Relaxed structures from a DFT study of cyclo[C(CHCH3)CHCHCHCHCH] adsorbed on Ru(0001) precovered with 2.0 CN per nm²

They can include metastable forms and reference structures, such as a clean host or a free molecule. Learned potentials proposed many of the starting structures, and made any amorphous part.

A slab (C10H9N2Ru64), relaxed in rev-vdW-DF2 with the first 32 atoms held:
85
Lattice="10.8425 0 0 -5.4212 9.3898 0 0 0 22.5" pbc="T T F"
Ru 0 1.565 6
Ru 2.711 1.565 6
Ru 5.421 1.565 6
Ru 8.132 1.565 6
Ru -1.355 3.912 6
Ru 1.355 3.912 6
Ru 4.066 3.912 6
Ru 6.777 3.912 6
Ru -2.711 6.26 6
Ru 0 6.26 6
Ru 2.711 6.26 6
Ru 5.421 6.26 6
Ru -4.066 8.607 6
Ru -1.355 8.607 6
Ru 1.355 8.607 6
Ru 4.066 8.607 6
Ru 1.355 0.783 8.138
Ru 4.066 0.783 8.138
Ru 6.777 0.783 8.138
Ru 9.487 0.783 8.138
Ru 0 3.13 8.138
Ru 2.711 3.13 8.138
Ru 5.421 3.13 8.138
Ru 8.132 3.13 8.138
Ru -1.355 5.477 8.138
Ru 1.355 5.477 8.138
Ru 4.066 5.477 8.138
Ru 6.777 5.477 8.138
Ru -2.711 7.825 8.138
Ru 0 7.825 8.138
Ru 2.711 7.825 8.138
Ru 5.421 7.825 8.138
Ru 0.015 6.255 10.247
Ru 4.074 8.606 10.242
Ru 0.005 1.556 10.269
Ru 2.71 1.557 10.278
Ru 5.422 1.562 10.285
Ru 8.132 1.565 10.269
Ru -1.345 3.906 10.275
Ru 1.364 3.899 10.263
Ru 4.068 3.904 10.288
Ru 6.785 3.918 10.251
Ru -2.703 6.262 10.26
Ru 2.72 6.251 10.273
Ru 5.421 6.253 10.261
Ru -4.067 8.602 10.276
Ru -1.344 8.608 10.274
Ru 1.359 8.609 10.286
Ru 4.075 0.785 12.318
Ru 6.755 0.779 12.325
Ru 9.481 0.816 12.35
Ru 0.009 3.13 12.311
Ru 2.718 3.141 12.321
Ru 8.134 3.124 12.342
Ru 4.047 5.445 12.33
Ru -1.349 5.49 12.344
Ru -2.7 7.82 12.309
Ru 2.731 7.826 12.349
Ru 1.385 0.793 12.386
Ru 5.411 3.103 12.371
Ru 1.396 5.434 12.378
Ru 6.788 5.503 12.355
Ru -0.029 7.84 12.355
Ru 5.446 7.788 12.358
C 6.786 4.178 13.81
C 0.226 6.11 13.804
N 6.852 3.042 14.295
N -0.705 6.756 14.3
C 0.108 0.041 14.493
C 8.442 0.089 14.473
C 9.695 0.784 14.502
C 4.194 7.312 14.481
C 2.954 8.039 14.507
C 5.468 7.974 14.516
C 1.359 0.755 14.596
H 7.547 0.658 14.756
H 4.169 6.248 14.757
H -2.632 8.49 14.85
H 1.222 1.803 14.901
H 9.71 1.808 14.887
H 6.32 7.417 14.911
H 2.071 7.562 14.935
H 3.466 0.722 15.082
C 2.562 0.108 15.241
H 2.421 0.005 16.334

A slab (C10H9N2Ru64), relaxed in rev-vdW-DF2 with the first 32 atoms held:
85
Lattice="10.8425 0 0 -5.4212 9.3898 0 0 0 22.5" pbc="T T F"
Ru 0 1.565 6
Ru 2.711 1.565 6
Ru 5.421 1.565 6
Ru 8.132 1.565 6
Ru -1.355 3.912 6
Ru 1.355 3.912 6
Ru 4.066 3.912 6
Ru 6.777 3.912 6
Ru -2.711 6.26 6
Ru 0 6.26 6
Ru 2.711 6.26 6
Ru 5.421 6.26 6
Ru -4.066 8.607 6
Ru -1.355 8.607 6
Ru 1.355 8.607 6
Ru 4.066 8.607 6
Ru 1.355 0.783 8.138
Ru 4.066 0.783 8.138
Ru 6.777 0.783 8.138
Ru 9.487 0.783 8.138
Ru 0 3.13 8.138
Ru 2.711 3.13 8.138
Ru 5.421 3.13 8.138
Ru 8.132 3.13 8.138
Ru -1.355 5.477 8.138
Ru 1.355 5.477 8.138
Ru 4.066 5.477 8.138
Ru 6.777 5.477 8.138
Ru -2.711 7.825 8.138
Ru 0 7.825 8.138
Ru 2.711 7.825 8.138
Ru 5.421 7.825 8.138
Ru 0.006 1.562 10.244
Ru 2.711 1.561 10.264
Ru 5.433 1.562 10.28
Ru 8.138 1.567 10.274
Ru -1.351 3.912 10.261
Ru 1.359 3.902 10.268
Ru 4.064 3.903 10.288
Ru 6.779 3.907 10.285
Ru 5.425 6.244 10.291
Ru -2.701 6.264 10.257
Ru 0.002 6.258 10.254
Ru 2.713 6.251 10.258
Ru -4.065 8.598 10.271
Ru -1.344 8.613 10.267
Ru 1.367 8.609 10.264
Ru 4.069 8.603 10.269
Ru 1.389 0.745 12.346
Ru 4.108 0.763 12.318
Ru 6.761 0.765 12.316
Ru 5.439 3.113 12.319
Ru 8.112 3.114 12.324
Ru -1.345 5.466 12.344
Ru 2.715 7.844 12.349
Ru 5.422 7.815 12.316
Ru 0.015 7.86 12.311
Ru 9.483 0.778 12.357
Ru -0.006 3.149 12.355
Ru 2.738 3.096 12.396
Ru 6.788 5.443 12.363
Ru 1.33 5.479 12.352
Ru 4.095 5.482 12.365
Ru -2.685 7.847 12.364
C 2.48 6.173 13.794
C -2.696 6.514 13.813
N -2.655 5.371 14.288
N 3.477 6.721 14.286
C 0.024 0.162 14.469
C 1.311 0.806 14.503
C 9.647 0.915 14.523
C 1.404 2.255 14.491
C -1.104 2.352 14.478
C 0.164 3.028 14.502
C 2.682 2.926 14.6
H 5.397 8.488 14.739
H 4.076 1.227 14.755
H 8.854 2.94 14.756
H 2.15 0.226 14.892
H 8.749 0.442 14.927
H 0.2 4.048 14.896
H 2.59 3.963 14.942
C 3.851 2.205 15.232
H 4.767 2.812 15.154
H 3.665 2.001 16.304

A slab (C10H9N2Ru64), relaxed in rev-vdW-DF2 with the first 32 atoms held:
85
Lattice="10.8425 0 0 -5.4212 9.3898 0 0 0 22.5" pbc="T T F"
Ru 0 1.565 6
Ru 2.711 1.565 6
Ru 5.421 1.565 6
Ru 8.132 1.565 6
Ru -1.355 3.912 6
Ru 1.355 3.912 6
Ru 4.066 3.912 6
Ru 6.777 3.912 6
Ru -2.711 6.26 6
Ru 0 6.26 6
Ru 2.711 6.26 6
Ru 5.421 6.26 6
Ru -4.066 8.607 6
Ru -1.355 8.607 6
Ru 1.355 8.607 6
Ru 4.066 8.607 6
Ru 1.355 0.783 8.138
Ru 4.066 0.783 8.138
Ru 6.777 0.783 8.138
Ru 9.487 0.783 8.138
Ru 0 3.13 8.138
Ru 2.711 3.13 8.138
Ru 5.421 3.13 8.138
Ru 8.132 3.13 8.138
Ru -1.355 5.477 8.138
Ru 1.355 5.477 8.138
Ru 4.066 5.477 8.138
Ru 6.777 5.477 8.138
Ru -2.711 7.825 8.138
Ru 0 7.825 8.138
Ru 2.711 7.825 8.138
Ru 5.421 7.825 8.138
Ru 1.38 8.616 10.25
Ru 4.071 8.606 10.249
Ru 0.018 1.56 10.284
Ru 2.72 1.569 10.266
Ru 5.437 1.553 10.28
Ru 8.143 1.558 10.272
Ru -1.356 3.901 10.269
Ru 1.347 3.922 10.262
Ru 4.073 3.916 10.275
Ru 6.788 3.912 10.276
Ru -2.714 6.258 10.252
Ru 0.012 6.254 10.264
Ru 2.711 6.251 10.257
Ru 5.424 6.26 10.277
Ru -4.071 8.614 10.277
Ru -1.341 8.614 10.272
Ru 4.067 0.779 12.349
Ru 8.125 3.149 12.314
Ru -0.011 3.168 12.313
Ru 5.441 3.159 12.31
Ru 1.354 5.433 12.319
Ru 6.768 5.445 12.322
Ru 4.054 5.451 12.331
Ru -2.729 7.768 12.323
Ru 0.003 7.808 12.335
Ru 1.392 0.797 12.357
Ru 6.762 0.794 12.388
Ru 9.501 0.82 12.371
Ru 2.704 3.203 12.382
Ru -1.393 5.457 12.357
Ru 2.682 7.786 12.355
Ru 5.415 7.819 12.354
C 2.792 1.89 13.833
C -1.128 7.171 13.839
N 2.921 0.78 14.349
N -2.15 6.667 14.301
C 8.054 0.032 14.497
C 9.339 0.71 14.542
C 3.871 7.237 14.457
C 5.147 7.908 14.518
C 2.633 7.963 14.502
C 5.134 9.343 14.537
C 6.805 0.756 14.596
H 3.843 6.17 14.725
H 5.961 0.116 14.882
H 0.629 0.456 14.85
H 9.378 1.724 14.944
H 7.514 2.822 14.875
H 6.012 7.385 14.936
H 1.741 7.46 14.884
H 5.775 2.579 15.126
C 6.763 2.11 15.268
H 6.934 2.017 16.358

A slab (C10H9N2Ru64), relaxed in rev-vdW-DF2 with the first 32 atoms held:
85
Lattice="10.8425 0 0 -5.4212 9.3898 0 0 0 22.5" pbc="T T F"
Ru 0 1.565 6
Ru 2.711 1.565 6
Ru 5.421 1.565 6
Ru 8.132 1.565 6
Ru -1.355 3.912 6
Ru 1.355 3.912 6
Ru 4.066 3.912 6
Ru 6.777 3.912 6
Ru -2.711 6.26 6
Ru 0 6.26 6
Ru 2.711 6.26 6
Ru 5.421 6.26 6
Ru -4.066 8.607 6
Ru -1.355 8.607 6
Ru 1.355 8.607 6
Ru 4.066 8.607 6
Ru 1.355 0.783 8.138
Ru 4.066 0.783 8.138
Ru 6.777 0.783 8.138
Ru 9.487 0.783 8.138
Ru 0 3.13 8.138
Ru 2.711 3.13 8.138
Ru 5.421 3.13 8.138
Ru 8.132 3.13 8.138
Ru -1.355 5.477 8.138
Ru 1.355 5.477 8.138
Ru 4.066 5.477 8.138
Ru 6.777 5.477 8.138
Ru -2.711 7.825 8.138
Ru 0 7.825 8.138
Ru 2.711 7.825 8.138
Ru 5.421 7.825 8.138
Ru 4.078 8.607 10.248
Ru 0.002 1.554 10.267
Ru 2.705 1.557 10.279
Ru 5.428 1.557 10.277
Ru 8.129 1.564 10.263
Ru -1.349 3.907 10.272
Ru 1.354 3.899 10.257
Ru 4.076 3.904 10.261
Ru 6.793 3.914 10.259
Ru -2.703 6.258 10.271
Ru 0.017 6.255 10.252
Ru 2.726 6.258 10.269
Ru 5.418 6.252 10.286
Ru -4.069 8.601 10.282
Ru -1.345 8.603 10.274
Ru 1.366 8.609 10.278
Ru 4.083 0.763 12.311
Ru 6.764 0.806 12.329
Ru -0.008 3.136 12.308
Ru 2.682 3.144 12.338
Ru 8.124 3.167 12.309
Ru 6.811 5.468 12.312
Ru -2.699 7.82 12.31
Ru -0.023 7.859 12.349
Ru 1.383 0.8 12.383
Ru 9.469 0.833 12.362
Ru 5.483 3.103 12.379
Ru 4.058 5.442 12.354
Ru -1.393 5.463 12.364
Ru 1.353 5.468 12.353
Ru 2.735 7.837 12.352
Ru 5.449 7.795 12.379
C 4.291 3.694 13.818
C 0.176 6.14 13.79
N -0.735 6.793 14.31
N 3.284 4.146 14.362
C 0.127 0.112 14.502
C 8.458 0.156 14.46
C 9.711 0.85 14.51
C 4.216 7.385 14.544
C 2.972 8.102 14.509
C 1.374 0.834 14.589
C 5.484 8.047 14.55
H 7.554 0.717 14.735
H 1.237 1.89 14.864
H 9.731 1.876 14.89
H 4.182 6.339 14.857
H 2.088 7.632 14.947
H -2.607 8.585 14.902
H 3.486 0.831 15.046
H 6.34 7.503 14.955
C 2.589 0.218 15.245
H 2.464 0.174 16.344

A slab (C10H9N2Ru64), relaxed in rev-vdW-DF2 with the first 32 atoms held:
85
Lattice="10.8425 0 0 -5.4212 9.3898 0 0 0 22.5" pbc="T T F"
Ru 0 1.565 6
Ru 2.711 1.565 6
Ru 5.421 1.565 6
Ru 8.132 1.565 6
Ru -1.355 3.912 6
Ru 1.355 3.912 6
Ru 4.066 3.912 6
Ru 6.777 3.912 6
Ru -2.711 6.26 6
Ru 0 6.26 6
Ru 2.711 6.26 6
Ru 5.421 6.26 6
Ru -4.066 8.607 6
Ru -1.355 8.607 6
Ru 1.355 8.607 6
Ru 4.066 8.607 6
Ru 1.355 0.783 8.138
Ru 4.066 0.783 8.138
Ru 6.777 0.783 8.138
Ru 9.487 0.783 8.138
Ru 0 3.13 8.138
Ru 2.711 3.13 8.138
Ru 5.421 3.13 8.138
Ru 8.132 3.13 8.138
Ru -1.355 5.477 8.138
Ru 1.355 5.477 8.138
Ru 4.066 5.477 8.138
Ru 6.777 5.477 8.138
Ru -2.711 7.825 8.138
Ru 0 7.825 8.138
Ru 2.711 7.825 8.138
Ru 5.421 7.825 8.138
Ru -2.695 6.257 10.248
Ru 0.02 1.566 10.26
Ru 2.714 1.563 10.268
Ru 5.427 1.557 10.266
Ru 8.145 1.555 10.26
Ru -1.356 3.902 10.285
Ru 1.362 3.914 10.267
Ru 4.076 3.916 10.25
Ru 6.79 3.913 10.276
Ru -0.004 6.254 10.274
Ru 2.718 6.252 10.265
Ru 5.433 6.26 10.274
Ru -4.066 8.603 10.264
Ru -1.35 8.6 10.277
Ru 1.353 8.597 10.278
Ru 4.074 8.596 10.275
Ru 1.335 0.803 12.31
Ru 4.064 0.795 12.308
Ru 6.763 0.788 12.335
Ru 0.056 3.124 12.313
Ru 5.406 3.11 12.331
Ru 8.124 3.092 12.349
Ru 1.369 5.468 12.311
Ru 2.733 7.787 12.312
Ru 5.408 7.846 12.332
Ru 9.554 0.752 12.38
Ru 2.679 3.094 12.371
Ru -1.316 5.443 12.382
Ru 4.061 5.521 12.382
Ru 6.806 5.49 12.351
Ru 0.035 7.837 12.385
Ru -2.726 7.867 12.36
C 8.36 1.349 13.816
C 4.037 4.144 13.795
N 4.071 2.983 14.238
N 7.346 1.818 14.336
C -2.491 5.017 14.548
C 7.087 5.701 14.511
C -3.729 7.145 14.46
C -1.219 7.169 14.502
C -2.496 7.876 14.507
C -1.245 5.715 14.555
C 0.013 7.917 14.591
H 6.194 7.681 14.732
H 8.346 3.972 14.861
H -0.371 5.195 14.948
H 6.216 5.208 14.947
H 1.477 6.313 14.931
H -2.504 8.901 14.891
H -0.146 8.974 14.851
H 2.114 7.959 15.093
C 1.227 7.331 15.277
H 1.076 7.286 16.372
